Relaxed structures from a DFT study of the reaction CH3* → CH3(g) (desorption of a radical) at a surface As atom on otherwise clean GaAs(001)-β2(2×4)

They can include metastable forms and reference structures, such as a clean host or a free molecule. Learned potentials proposed many of the starting structures, and made any amorphous part.

A slab (As56CGa44H27, net moment 1 μB), relaxed in r2SCAN+rVV10 with the first 56 atoms held:
128
Lattice="15.9741 0 0 0 15.9741 0 0 0 25" pbc="T T F"
H 0.833 0 6
H 3.16 0 6
H 7.154 0 6
H 8.82 0 6
H 11.147 0 6
H 15.141 0 6
H 3.16 3.994 6
H 4.827 3.994 6
H 7.154 3.994 6
H 11.147 3.994 6
H 12.814 3.994 6
H 15.141 3.994 6
H 0.833 7.987 6
H 3.16 7.987 6
H 7.154 7.987 6
H 8.82 7.987 6
H 11.147 7.987 6
H 15.141 7.987 6
H 3.16 11.981 6
H 4.827 11.981 6
H 7.154 11.981 6
H 11.147 11.981 6
H 12.814 11.981 6
H 15.141 11.981 6
As 1.997 0 6.994
As 5.99 0 6.994
As 9.984 0 6.994
As 13.977 0 6.994
As 1.997 3.994 6.994
As 5.99 3.994 6.994
As 9.984 3.994 6.994
As 13.977 3.994 6.994
As 1.997 7.987 6.994
As 5.99 7.987 6.994
As 9.984 7.987 6.994
As 13.977 7.987 6.994
As 1.997 11.981 6.994
As 5.99 11.981 6.994
As 9.984 11.981 6.994
As 13.977 11.981 6.994
Ga 1.997 1.997 8.406
Ga 5.99 1.997 8.406
Ga 9.984 1.997 8.406
Ga 13.977 1.997 8.406
Ga 1.997 5.99 8.406
Ga 5.99 5.99 8.406
Ga 9.984 5.99 8.406
Ga 13.977 5.99 8.406
Ga 1.997 9.984 8.406
Ga 5.99 9.984 8.406
Ga 9.984 9.984 8.406
Ga 13.977 9.984 8.406
Ga 1.997 13.977 8.406
Ga 5.99 13.977 8.406
Ga 9.984 13.977 8.406
Ga 13.977 13.977 8.406
As 4.013 2.008 9.807
As 11.974 1.96 9.758
As 0.047 2.076 9.758
As 8.004 2.088 9.81
As 8.006 5.905 9.81
As 4.015 5.98 9.811
As 11.972 9.949 9.758
As 4.012 10.002 9.805
As 8.006 10.045 9.814
As 0.047 10.063 9.759
As 8.003 13.895 9.805
As 4.014 13.973 9.809
As 12.047 5.99 9.913
As 15.956 5.952 9.897
As 15.956 13.941 9.897
As 12.049 13.977 9.902
Ga 8.057 0.004 11.066
Ga 4.069 7.994 11.145
Ga 8.09 7.963 11.1
Ga 4.077 0.004 11.16
Ga 12.335 0.071 11.226
Ga 15.782 0.106 11.161
Ga 12.293 8.072 11.249
Ga 15.769 8.092 11.158
Ga 12.17 3.873 11.287
Ga 15.906 3.92 11.348
Ga 4.096 3.991 11.285
Ga 12.206 11.876 11.262
Ga 15.912 11.91 11.346
Ga 4.096 11.987 11.283
Ga 8.054 11.972 11.34
Ga 8.081 4.008 11.371
As 1.943 8.005 12.444
As 10.151 15.956 12.412
As 1.949 0.017 12.452
As 6.089 0.006 12.465
As 10.151 7.939 12.472
As 6.082 8.004 12.452
As 14.077 0.733 12.817
As 14.03 3.271 12.811
As 2.085 3.988 12.76
As 6.063 3.982 12.835
As 10.094 3.982 12.78
As 14.069 8.722 12.815
As 14.033 11.26 12.812
As 2.086 11.987 12.758
As 6.059 11.993 12.836
As 10.089 11.98 12.767
Ga 9.497 1.842 13.783
Ga 2.683 1.854 13.825
Ga 2.628 6.142 13.803
Ga 2.662 9.849 13.813
Ga 9.499 9.839 13.783
Ga 2.672 14.135 13.804
Ga 9.466 14.118 13.8
Ga 5.939 6.18 14.037
Ga 6.084 1.79 14.113
Ga 10.156 6.11 14.146
Ga 6.042 9.801 14.086
Ga 6.077 14.188 14.102
As 8.022 6.85 15.259
As 4.135 1.251 15.615
As 8.051 1.255 15.593
As 4.076 6.741 15.606
As 4.112 9.249 15.608
As 8.013 9.31 15.587
As 4.125 14.717 15.602
As 8.03 14.719 15.608
H 7.918 5.149 17.116
C 7.917 6.239 17.12
H 6.995 6.606 17.566
H 8.778 6.61 17.672
